Relaxed surfaces of Hf3GaN (Cmcm)

Miller indices refer to the conventional cell with roughly a = 3.3 Å, b = 11.1 Å, c = 8.6 Å. A slab's termination, or an adsorbate's site, needn't be the most stable one. Unless it was free, the lattice is the bulk crystal's, which may come from another functional.

A (130) slab (10 Ga, 30 Hf and 10 N atoms), relaxed in PBEsol:
50
Lattice="7.4744 0 0 0 8.6681 0 0 0 26.0884" pbc="T T F"
Ga 2.038 6.501 7.426
Hf 7.336 4.758 7.923
Hf 4.749 6.501 7.876
Hf 7.336 8.244 7.923
N 5.24 0.006 8.098
N 5.24 4.328 8.098
Ga 0.911 2.167 8.189
Hf 3.119 0.45 8.428
Hf 3.119 3.884 8.428
Hf 5.665 2.167 8.626
Ga 7.409 6.501 10.035
Hf 2.694 6.501 10.177
Hf 5.25 4.764 10.349
Hf 5.25 8.238 10.349
N 3.058 0.018 10.573
N 3.058 4.316 10.573
Hf 0.884 0.474 10.746
Hf 0.884 3.86 10.746
Hf 3.528 2.167 10.919
Ga 6.224 2.167 11.253
Ga 5.177 6.501 12.488
Hf 3.009 4.739 12.733
Hf 0.466 6.501 12.708
Hf 3.009 8.263 12.733
N 0.859 0 13.044
N 0.859 4.334 13.044
Hf 6.183 0.405 13.356
Hf 1.252 2.167 13.381
Hf 6.183 3.929 13.356
Ga 4.015 2.167 13.601
Ga 2.969 6.501 14.836
Hf 5.665 6.501 15.17
Hf 0.834 4.808 15.343
Hf 0.834 8.194 15.343
N 6.134 4.352 15.516
N 6.134 8.65 15.516
Hf 3.942 0.43 15.739
Hf 3.942 3.904 15.739
Hf 6.499 2.167 15.911
Ga 1.784 2.167 16.054
Hf 3.527 6.501 17.463
Hf 6.074 4.784 17.66
Hf 6.074 8.218 17.66
Ga 0.807 6.501 17.899
N 3.952 4.34 17.99
N 3.952 8.662 17.99
Hf 1.856 0.424 18.165
Hf 4.443 2.167 18.212
Hf 1.856 3.91 18.165
Ga 7.154 2.167 18.663

A (011) slab (6 Ga, 18 Hf and 6 N atoms), relaxed in PBEsol:
30
Lattice="3.3148 0 0 0 14.1318 0 0 0 24.604" pbc="T T F"
Hf 0 13.185 7.618
Hf 1.657 10.649 7.729
Hf 0 2.986 8.508
Ga 1.657 0.818 8.847
N 1.657 4.386 8.806
Ga 1.657 8.022 8.845
N 0 11.466 8.917
Hf 0 5.772 9.371
Hf 1.657 12.361 10.113
Hf 0 9.752 10.305
Hf 1.657 3.523 10.963
Hf 0 0.86 11.084
Hf 1.657 7.44 11.692
Ga 0 5.274 12.239
N 1.657 1.749 12.302
N 0 8.815 12.302
Ga 0 12.356 12.365
Hf 1.657 10.19 12.912
Hf 0 2.639 13.52
Hf 1.657 14.107 13.641
Hf 0 7.878 14.299
Hf 1.657 5.27 14.491
Hf 0 11.858 15.233
N 0 6.164 15.687
Ga 1.657 2.68 15.757
Ga 1.657 9.608 15.759
N 1.657 13.244 15.798
Hf 0 0.512 16.096
Hf 1.657 6.981 16.875
Hf 0 4.445 16.986

A (112) slab (16 Ga, 48 Hf and 16 N atoms), relaxed in PBEsol:
80
Lattice="10.9128 0 0 -2.0138 11.4676 0 0 0 25.2506" pbc="T T F"
N 10.801 0.024 7.889
N 5.417 0.275 7.87
Ga 1.689 3.192 8.083
Ga 0.667 8.688 8.116
Hf 4.053 1.697 8.278
Hf 3.052 7.384 8.326
Hf 7.175 0.843 8.656
Hf 10.248 1.764 8.712
Hf 6.165 6.522 8.762
Hf 9.147 7.447 8.754
Hf -0.332 11.198 8.802
Hf 7.601 10.253 8.945
Hf 8.552 4.538 8.957
Hf 0.627 5.583 8.959
Ga 6.131 3.333 9.309
Ga 5.182 9.008 9.288
Hf 2.719 10.398 9.256
Hf 3.688 4.735 9.402
N 3.434 0.617 10.015
N 8.937 0.572 10.05
N 7.872 6.298 10.111
N 2.397 6.382 10.097
Hf 2.089 2.257 10.732
Ga -0.288 3.684 10.731
Ga -1.286 9.399 10.674
Hf 1.098 8.013 10.817
Hf 5.17 1.471 11.234
Hf 8.201 2.344 11.21
Hf 4.188 7.194 11.203
Hf 7.204 8.082 11.255
Hf 5.551 10.898 11.412
Hf 10.61 0.364 11.512
Hf 6.542 5.16 11.463
Hf 9.606 6.118 11.479
Hf 1.743 5.333 11.913
Hf 0.751 11.044 11.872
Ga 4.122 3.901 12.009
Ga 3.154 9.643 11.974
N 1.447 1.203 12.595
N 6.895 1.203 12.601
N 5.868 6.949 12.65
N 0.404 6.949 12.655
Ga 8.642 4.251 13.241
Hf 0.107 2.819 13.338
Ga 7.596 9.976 13.276
Hf -0.914 8.575 13.379
Hf 2.153 7.788 13.738
Hf 3.157 2.034 13.771
Hf 6.221 2.992 13.787
Hf 5.199 8.722 13.838
Hf 5.559 0.07 13.996
Hf 8.575 0.958 14.047
Hf 4.562 5.808 14.041
Hf 7.593 6.681 14.016
Hf 0.753 0.139 14.434
Ga 2.139 4.468 14.52
Hf -0.238 5.895 14.519
Ga 1.123 10.221 14.577
N 4.891 1.854 15.14
N 10.367 1.77 15.153
N 9.329 7.535 15.236
N 3.827 7.58 15.201
Hf 9.075 3.417 15.848
Ga 6.632 4.819 15.942
Hf 8.031 9.222 15.995
Ga 5.567 10.612 15.962
Hf 1.224 2.569 16.291
Hf 4.212 3.614 16.293
Hf 3.148 9.367 16.306
Hf 0.169 8.422 16.449
Hf 3.617 0.705 16.497
Hf 6.598 1.629 16.488
Hf 2.515 6.388 16.539
Hf 5.588 7.309 16.595
Hf 9.711 0.768 16.925
Hf 8.71 6.455 16.972
Ga -0.83 10.931 17.135
Ga 0.162 4.96 17.168
N 7.346 7.877 17.381
N 1.962 8.128 17.361

A (001) slab (4 Ga, 12 Hf and 4 N atoms), relaxed in PBEsol with the first 10 atoms held:
20
Lattice="3.3148 0 0 1.6574 5.5806 0 0 0 30.5776" pbc="T T F"
Hf 3.315 4.147 11.834
N 0 0 12.242
Hf 1.657 1.434 12.651
Ga 3.315 2.827 14.41
Hf 1.657 5.039 14.41
Hf 1.657 1.434 16.168
N 0 0 16.577
Hf 3.315 4.147 16.985
Hf 3.315 0.542 18.744
Ga 1.657 2.754 18.744
Hf 1.657 1.497 7.588
N 3.315 0.066 7.812
Hf 3.315 4.219 8.283
Hf 3.315 0.557 10.083
Ga 1.657 2.792 10.057
Hf 3.315 4.16 20.497
N 3.315 0.008 20.889
Hf 1.657 1.47 21.342
Hf 1.657 5.054 22.973
Ga 3.315 2.8 23.198

A (132) slab (10 Ga, 30 Hf and 10 N atoms), relaxed in PBEsol:
50
Lattice="7.4744 0 0 -3.0641 9.9819 0 0 0 25.1198" pbc="T T F"
Ga 3.244 1.672 7.607
Hf 0.506 1.723 7.788
Hf 4.18 8.546 7.948
N 0.007 3.785 8.234
Hf 5.319 3.315 8.393
Hf 2.137 4.214 8.352
N 2.21 8.728 8.43
Ga 4.369 5.938 8.66
Hf 0.102 9.006 8.722
Hf -0.431 5.77 9.083
Hf 5.68 0.55 9.554
Ga 0.956 0.285 9.942
Hf 2.213 7.235 9.937
Hf 3.053 2.05 10.407
N 5.232 2.562 10.43
Hf -0.042 3.023 10.446
N 0.038 7.516 10.374
Hf -2.153 7.704 10.813
Ga 2.099 4.687 11.017
Hf 4.864 4.638 11.144
Hf 0.408 9.234 11.784
Ga 3.168 9.134 11.919
Hf -0.041 6.072 12.139
Hf 5.232 1.807 12.476
Hf 0.896 0.811 12.644
N 3.064 1.309 12.56
N 5.269 6.3 12.56
Hf 3.105 6.528 12.981
Ga -0.104 3.465 13.201
Hf 2.656 3.365 13.336
Hf -1.8 7.962 13.976
Ga 0.965 7.913 14.103
Hf 5.217 4.896 14.307
N 0.896 0.056 14.69
Hf 3.076 0.568 14.712
N 3.026 5.084 14.746
Hf 3.106 9.576 14.674
Ga 5.172 2.333 15.178
Hf 0.851 5.365 15.182
Hf 0.448 2.068 15.566
Hf 3.495 6.83 16.036
Hf 2.962 3.594 16.397
Ga -1.305 6.662 16.46
N 0.855 3.872 16.69
Hf -2.255 9.285 16.727
Hf 0.927 8.386 16.767
N 3.057 8.815 16.885
Hf -1.115 4.054 17.172
Hf 5.623 0.895 17.332
Ga 2.885 0.946 17.513

A (113) slab (20 Ga, 60 Hf and 20 N atoms), relaxed in PBEsol:
100
Lattice="5.8215 0 0 -0.159 25.7692 0 0 0 25.6888" pbc="T T F"
N 5.64 25.531 7.875
Hf 1.38 9.19 8.07
Hf 4.106 22.003 8.138
Hf 2.606 6.325 8.172
Hf 5.361 19.164 8.199
Ga 4.486 8.472 8.407
Ga 1.415 21.263 8.407
Ga 3.162 2.123 8.48
Ga 0.115 14.867 8.501
Hf 3.793 11.107 8.643
Hf 0.982 12.195 8.628
Hf 0.771 23.936 8.626
Hf 3.835 25.125 8.642
N 0.964 5.286 8.747
N 3.714 18.117 8.775
Hf 0.561 1.301 9.103
Hf 4.979 4.193 9.081
Hf 1.925 17.035 9.085
Hf 3.267 14.147 9.212
N 1.922 10.516 9.686
N 4.733 23.407 9.705
Hf 0.379 6.955 10.009
Hf 3.153 19.809 10.036
Hf 1.927 4.03 10.153
Hf 4.704 16.874 10.172
N 0.048 2.91 10.633
Ga 3.695 6.127 10.7
Hf 2.824 8.781 10.7
Hf 0.035 9.97 10.722
Ga 5.008 12.633 10.698
N 2.818 15.78 10.653
Ga 0.649 18.971 10.72
Hf 5.616 21.624 10.734
Ga 1.969 25.495 10.704
Hf 2.848 22.835 10.773
Hf 4.028 1.755 11.115
Hf 0.977 14.657 11.21
Hf 2.428 11.888 11.335
Hf 5.25 24.714 11.432
N 0.951 8.202 11.783
N 3.739 21.056 11.813
Hf 5.357 4.474 12.179
Hf 2.32 17.337 12.21
Hf 0.914 1.709 12.34
Hf 3.724 14.581 12.34
N 4.878 0.565 12.844
Ga 2.732 3.819 12.782
Hf 1.875 6.465 12.796
N 1.888 13.449 12.844
Ga 5.53 16.67 12.825
Hf 4.659 19.318 12.821
Hf 4.938 7.581 12.868
Ga 4.067 10.229 12.864
Hf 1.9 20.433 12.893
Ga 1.043 23.08 12.906
Hf 0.051 12.317 13.349
Hf 2.861 25.189 13.349
Hf 1.455 9.562 13.479
Hf 4.24 22.425 13.51
N 0.037 5.842 13.876
N 2.824 18.696 13.906
Hf 4.346 2.184 14.257
Hf 1.347 15.011 14.353
Hf 2.798 12.242 14.479
Hf 5.569 25.144 14.574
Hf 0.927 4.063 14.916
Ga 1.806 1.404 14.985
Hf 3.981 5.274 14.955
Ga 3.126 7.927 14.969
N 0.957 11.119 15.036
Ga 4.589 14.265 14.99
Hf 3.74 16.928 14.967
Hf 0.951 18.118 14.989
Ga 0.08 20.772 14.989
N 3.727 23.989 15.056
Hf 4.892 10.025 15.517
Hf 1.848 22.869 15.535
Hf 0.622 7.089 15.653
Hf 3.396 19.944 15.68
N 4.863 3.491 15.984
N 1.853 16.383 16.003
Hf 0.508 12.752 16.477
Hf 1.85 9.863 16.604
Hf 4.617 22.706 16.607
Hf 3.214 25.597 16.585
N 0.061 8.782 16.914
N 2.811 21.613 16.942
Hf 5.761 1.773 17.047
Hf -0.018 15.792 17.045
Hf 3.004 2.962 17.063
Hf 2.793 14.703 17.061
Ga 3.66 12.031 17.188
Ga 0.613 24.776 17.209
Ga 2.36 5.635 17.282
Ga 5.11 18.427 17.282
Hf 4.236 7.735 17.49
Hf 1.169 20.573 17.517
Hf 5.49 4.896 17.551
Hf 2.395 17.708 17.618
N 3.957 1.368 17.814

A (131) slab (10 Ga, 30 Hf and 10 N atoms), relaxed in PBEsol with the first 19 atoms held:
50
Lattice="7.4744 0 0 2.2052 9.0145 0 0 0 26.3426" pbc="T T F"
N 5.269 7.655 11.318
Hf 3.096 7.97 11.703
Hf 3.469 0.626 12.26
Hf 5.237 3.279 12.347
Ga 6.223 0.562 12.484
N 3.064 2.808 12.508
Ga 7.38 5.055 12.531
Hf 0.891 2.338 12.669
Hf 2.659 4.991 12.756
Hf 5.237 6.661 13.313
N 3.064 6.976 13.698
Hf 8.366 7.291 14.083
Hf 3.469 8.961 14.64
Hf 3.032 2.6 14.727
N 0.859 2.129 14.888
Ga 5.175 4.376 14.911
Ga 6.223 8.897 14.864
Hf 6.16 1.658 15.049
Hf 7.929 4.312 15.136
Ga 3.251 2.013 7.62
Hf 0.516 2.096 7.737
N 7.48 4.189 7.726
Hf 2.15 4.659 7.74
Ga 4.315 6.476 7.678
Hf 5.31 3.78 8.011
Hf 7.028 6.3 8.108
Hf 2.113 7.976 8.588
N 7.471 8.256 8.973
Hf 5.308 8.681 9.291
Hf 5.678 1.268 9.733
Hf 7.435 3.937 10.044
Ga 0.948 1.202 10.177
Hf 3.083 3.011 10.25
N 5.255 3.486 10.164
Ga 2.095 5.744 10.211
Hf 4.875 5.695 10.363
Hf 7.436 7.339 10.99
Hf 3.045 5.922 15.784
N 8.336 6.304 16.084
Hf 6.134 6.665 16.454
Hf 8.814 8.284 16.978
Hf 0.822 1.963 17.076
N 6.166 1.404 17.321
Hf 5.739 3.58 17.341
Ga 4.029 8.302 17.334
Hf 4.048 0.987 17.351
Ga 3 3.563 17.757
Hf 8.223 5.266 17.978
N 6.136 5.455 18.337
Hf 4.186 5.911 18.62

A (023) slab (16 Ga, 48 Hf and 16 N atoms), relaxed in PBEsol:
80
Lattice="6.6297 0 0 1.6574 18.8527 0 0 0 25.2634" pbc="T T F"
N 1.661 17.069 7.828
Ga 3.456 13.412 8.145
Ga 6.49 13.413 8.138
Hf 1.648 4.369 8.538
Hf 4.981 4.381 8.541
Hf 3.281 17.973 8.56
Hf 6.667 17.972 8.551
Hf 1.658 8.432 8.684
Hf 4.972 8.408 8.691
N 3.308 9.846 8.719
N 6.637 9.847 8.715
Hf 4.973 11.291 9.029
Hf 1.658 11.358 9
Hf 1.656 15.364 9.014
Hf 3.317 1.884 9.074
Hf 6.626 1.856 9.086
Hf 4.975 15.493 9.156
Ga 3.306 6.342 9.408
Ga 6.638 6.347 9.412
N 1.652 2.947 10.128
N 4.977 2.952 10.13
Ga 1.651 18.44 10.81
Ga 4.979 18.404 10.756
Hf 3.315 9.417 11.001
Hf 6.63 9.417 10.998
Hf 3.312 13.423 10.986
Hf 6.633 13.42 10.976
Hf 3.313 4.041 11.138
Hf 6.631 4.046 11.146
N 1.66 14.889 11.253
N 4.97 14.91 11.281
Hf 1.658 6.815 11.599
Hf 4.972 6.815 11.595
Hf 3.291 16.348 11.598
Hf 6.654 16.34 11.597
Hf 1.667 1.509 11.803
Hf 4.962 1.513 11.813
Ga 1.656 11.387 11.912
Ga 4.975 11.388 11.925
N 3.315 7.918 12.632
N 6.63 7.92 12.631
Ga 4.97 4.45 13.338
Ga 1.659 4.451 13.351
Hf 1.647 14.329 13.461
Hf 4.982 14.325 13.451
Hf 1.657 9.022 13.664
Hf 4.973 9.022 13.668
Hf 1.681 18.342 13.665
Hf 4.947 18.35 13.666
N 1.655 0.949 14.01
N 4.974 0.927 13.982
Hf 3.314 11.792 14.117
Hf 6.631 11.797 14.125
Hf 3.312 2.418 14.287
Hf 6.632 2.415 14.277
Hf 3.315 6.421 14.266
Hf 6.63 6.42 14.263
Ga 3.322 16.25 14.453
Ga 6.623 16.287 14.507
N 1.663 12.891 15.135
N 4.967 12.886 15.134
Ga 3.307 9.49 15.851
Ga 6.639 9.496 15.855
Hf 4.969 0.344 16.107
Hf 1.659 0.473 16.249
Hf 4.971 4.547 16.234
Hf 3.319 13.981 16.177
Hf 6.627 13.954 16.189
Hf 1.657 4.48 16.263
N 3.307 5.991 16.549
N 6.636 5.991 16.545
Hf 1.657 7.406 16.58
Hf 4.973 7.43 16.573
Hf 1.667 11.468 16.725
Hf 4.964 11.457 16.722
Hf 1.691 16.717 16.703
Hf 4.935 16.719 16.713
Ga 3.454 2.425 17.125
Ga 6.488 2.425 17.119
N 3.311 17.621 17.435

A (010) slab (6 Ga, 18 Hf and 6 N atoms), relaxed in PBEsol:
30
Lattice="3.3148 0 0 0 8.6681 0 0 0 31.8153" pbc="T T F"
Ga 0 6.501 7.487
Hf 1.657 4.789 8.923
Hf 1.657 8.213 8.923
Hf 0 2.167 9.836
N 0 0.001 10.321
N 0 4.333 10.321
Hf 0 6.501 10.879
Hf 1.657 0.409 11.772
Hf 1.657 3.925 11.772
Ga 1.657 6.501 13.09
Ga 0 2.167 13.153
Hf 0 4.741 14.474
Hf 0 8.261 14.474
Hf 1.657 2.167 15.368
N 1.657 0 15.908
N 1.657 4.334 15.908
Hf 1.657 6.501 16.447
Hf 0 0.407 17.341
Hf 0 3.927 17.341
Ga 1.657 2.167 18.725
Ga 0 6.501 18.662
Hf 1.657 4.743 20.044
Hf 1.657 8.259 20.044
Hf 0 2.167 20.936
N 0 4.335 21.495
N 0 8.667 21.495
Hf 0 6.501 21.979
Hf 1.657 0.455 22.892
Hf 1.657 3.879 22.892
Ga 0 2.167 24.329

A (133) slab (12 Ga, 36 Hf and 12 N atoms), relaxed in PBEsol with the first 25 atoms held:
60
Lattice="7.4744 0 0 -0.8589 11.4134 0 0 0 26.67" pbc="T T F"
Hf 2.61 9.604 11.259
Ga 5.364 9.452 11.437
Ga 2.111 3.714 11.474
N 0 6.583 11.455
Hf 4.864 3.562 11.651
Hf 5.301 6.709 11.937
Hf 0.032 10.99 12.345
N 3.064 0.071 12.395
Hf 5.237 0.566 12.445
Hf -0.032 4.848 12.854
Hf 0.405 7.994 13.139
N 5.269 4.973 13.335
Ga 3.158 7.842 13.316
Ga -0.094 2.104 13.354
Hf 2.659 1.952 13.531
Hf 3.096 5.099 13.816
Hf 5.301 9.38 14.225
N 0 9.875 14.275
Hf 2.173 10.37 14.325
Hf 5.237 3.237 14.733
Hf 5.674 6.384 15.019
Ga 5.175 0.494 15.233
N 3.064 3.363 15.215
Ga 0.953 6.232 15.196
Hf 0.454 0.342 15.411
Ga 3.247 1.416 7.556
Hf 0.553 1.44 7.788
N 4.149 9.681 7.986
Hf 2.208 10.047 8.278
N 0.012 3.321 8.621
Hf 5.337 2.785 8.685
Hf 2.153 3.736 8.788
Hf 4.293 8.05 9.154
Hf 4.837 11.198 9.239
Ga 4.364 5.299 9.494
N 2.195 8.245 9.52
Ga 0.047 10.985 9.644
Hf 7.049 5.121 9.814
Hf 0.064 8.281 10.103
Hf 3.088 1.179 10.393
N 5.265 1.646 10.526
Hf -0.034 2.141 10.621
Hf 2.205 6.442 10.877
Hf 0.862 3.504 15.806
Hf 3.102 7.814 16.048
N 5.29 8.298 16.137
Hf 0.013 8.76 16.257
Hf 3.008 1.672 16.578
Hf 3.48 4.845 16.858
Ga 2.179 10.396 17.023
N 0.879 1.739 17.15
Ga 6.17 4.639 17.183
Hf 4.894 10.148 17.312
Hf 6.26 1.913 17.46
Hf 0.9 6.244 17.889
Hf 5.206 7.169 17.986
N 3.045 6.646 18.059
Hf 0.008 11.293 18.32
Hf 2.489 8.541 18.861
Ga -0.233 8.6 19.116

A (131) slab (20 Ga, 60 Hf and 20 N atoms), relaxed in PBEsol:
100
Lattice="9.2803 0 0 -3.5521 14.5206 0 0 0 26.8993" pbc="T T F"
N 0.138 0.373 7.784
Hf -0.205 2.306 7.998
Hf -1.923 9.49 8.036
Ga 0.985 4.75 8.414
Ga -0.791 11.958 8.399
Hf 2.007 0.056 8.556
Ga 5.474 4.591 8.593
Ga 3.67 11.801 8.577
Hf 1.438 13.565 8.638
N 4.013 1.004 8.669
Hf 3.223 6.316 8.652
Hf 0.237 7.37 8.664
N 2.262 8.251 8.668
Hf 3.023 2.958 8.897
Hf 1.293 10.209 8.886
Hf 5.973 1.95 9.033
Hf 4.241 9.19 9.013
Hf 4.697 14.287 9.371
Hf 6.483 7.053 9.512
N 8.069 1.988 9.849
N 6.306 9.243 9.885
Hf 7.908 4.211 10.243
Hf 6.156 11.435 10.217
Hf -0.927 9.286 10.822
Hf 0.821 2.062 10.871
Hf 3.822 0.967 10.962
Hf 2.071 8.225 10.971
N 2.845 2.97 11.078
Ga -0.373 6.625 11.139
N 1.086 10.239 11.07
Ga 2.51 13.84 11.13
Ga -2.16 13.897 11.081
Hf 1.887 4.983 11.181
Ga 4.295 6.56 11.152
Hf 0.11 12.233 11.162
Hf 4.904 3.856 11.28
Hf 3.14 11.131 11.264
Hf 7.132 1.793 11.864
Hf 5.351 9.053 11.868
N 6.919 3.974 12.25
N 5.15 11.242 12.226
Hf 4.909 13.415 12.649
Hf 6.672 6.146 12.662
Hf -0.328 4.056 13.181
Hf -2.108 11.321 13.163
Hf 2.653 2.956 13.282
Hf 0.872 10.212 13.259
Ga 0.239 1.351 13.433
Ga -1.533 8.61 13.41
N -0.097 12.211 13.438
Ga 4.897 1.291 13.466
N 1.681 4.952 13.461
Ga 3.117 8.553 13.489
Hf 0.712 6.951 13.641
Hf -1.068 14.207 13.617
Hf 3.692 5.842 13.736
Hf 1.913 13.107 13.718
Hf 5.956 3.748 14.25
Hf 4.192 11.017 14.238
N 3.946 13.189 14.65
N 5.715 5.921 14.673
Hf 7.284 0.849 15.035
Hf 5.514 8.11 15.031
Hf 7.725 6.032 15.635
Hf 5.96 13.307 15.619
Hf 1.474 4.93 15.738
Ga 6.569 10.603 15.747
Hf -0.303 12.18 15.718
Ga 3.744 3.266 15.818
Ga 8.354 3.323 15.769
N 0.498 6.924 15.83
Ga 1.957 10.538 15.76
N -1.261 14.193 15.821
Hf 1.314 1.675 15.937
Hf -0.487 8.938 15.929
Hf 4.315 0.581 16.028
Hf 2.511 7.877 16.078
Hf 4.708 5.728 16.683
Hf 2.957 12.952 16.657
N 4.559 7.92 17.014
N 6.348 0.655 17.05
Hf 4.381 10.11 17.387
Hf 6.168 2.876 17.528
Hf 8.443 0.693 17.867
Hf 6.624 7.973 17.886
Hf 0.291 6.954 18.013
Hf -1.438 14.205 18.002
N 1.124 1.638 18.23
N -0.678 8.912 18.232
Hf 1.347 9.793 18.236
Hf -1.638 10.847 18.247
Hf 3.129 2.586 18.344
Hf 0.147 3.598 18.261
Ga 7.195 5.362 18.323
Ga 5.39 12.572 18.306
Ga 2.375 5.205 18.5
Ga 0.599 12.413 18.485
Hf 5.341 0.337 18.902
Hf 3.507 7.673 18.863
N 4.998 2.269 19.115

A (152) slab (12 Ga, 36 Hf and 12 N atoms), relaxed in PBEsol:
60
Lattice="9.991 0 0 -4.4919 9.426 0 0 0 24.3892" pbc="T T F"
Ga -3.036 6.517 7.583
Hf 0.25 1.891 7.713
Hf 7.787 3.749 7.672
N -0.085 4.019 7.921
Hf 0.641 9.242 7.995
Ga 2.923 1.588 8.136
Hf 4.706 8.295 8.053
N 2.676 8.73 8.107
Hf 2.034 4.233 8.434
Hf -0.446 6.129 8.464
Ga 4.425 5.7 9.064
Hf 7.588 1.136 9.183
Hf 5.06 2.914 9.255
Hf -2.177 8.503 9.543
N 0.017 7.97 9.62
N 7.224 3.28 9.682
Hf 2.223 7.371 9.673
Ga 0.141 0.689 10.082
Hf -0.585 3.529 10.133
Hf 6.993 5.435 10.163
Hf 4.823 0.344 10.945
Hf 2.306 2.255 10.903
Ga 1.585 5.028 10.967
Hf 5.064 7.675 11.211
N 4.491 2.515 11.338
N -2.74 7.279 11.35
Hf -0.578 6.786 11.445
Hf 6.678 2.799 11.746
Hf 4.208 4.704 11.742
Ga 2.946 9.403 11.685
Hf -0.444 1.535 12.643
Hf -2.465 9.056 12.647
Ga -1.203 4.357 12.704
Hf 2.321 6.974 12.944
N 4.482 6.481 13.039
N 1.743 1.819 13.051
Hf 6.669 6.085 13.178
Hf 1.411 3.991 13.444
Ga 0.158 8.732 13.422
Hf 3.928 2.08 13.486
Hf 4.74 8.325 14.227
Hf 6.819 0.805 14.257
Ga 6.094 3.645 14.307
N 9.001 1.054 14.708
Hf -0.481 6.389 14.716
Hf 3.919 5.258 14.846
N 1.725 5.79 14.769
Hf 1.174 1.42 15.134
Hf -1.353 3.198 15.206
Ga -2.683 8.06 15.325
Hf 2.188 7.631 15.925
Hf 4.201 0.101 15.956
Ga 3.311 2.746 16.253
N -0.934 5.031 16.283
Hf 7.027 5.466 16.336
Hf 1.101 4.518 16.394
N 6.319 0.315 16.468
Hf 8.439 0.585 16.717
Hf 5.984 2.443 16.676
Ga 4.778 7.243 16.806
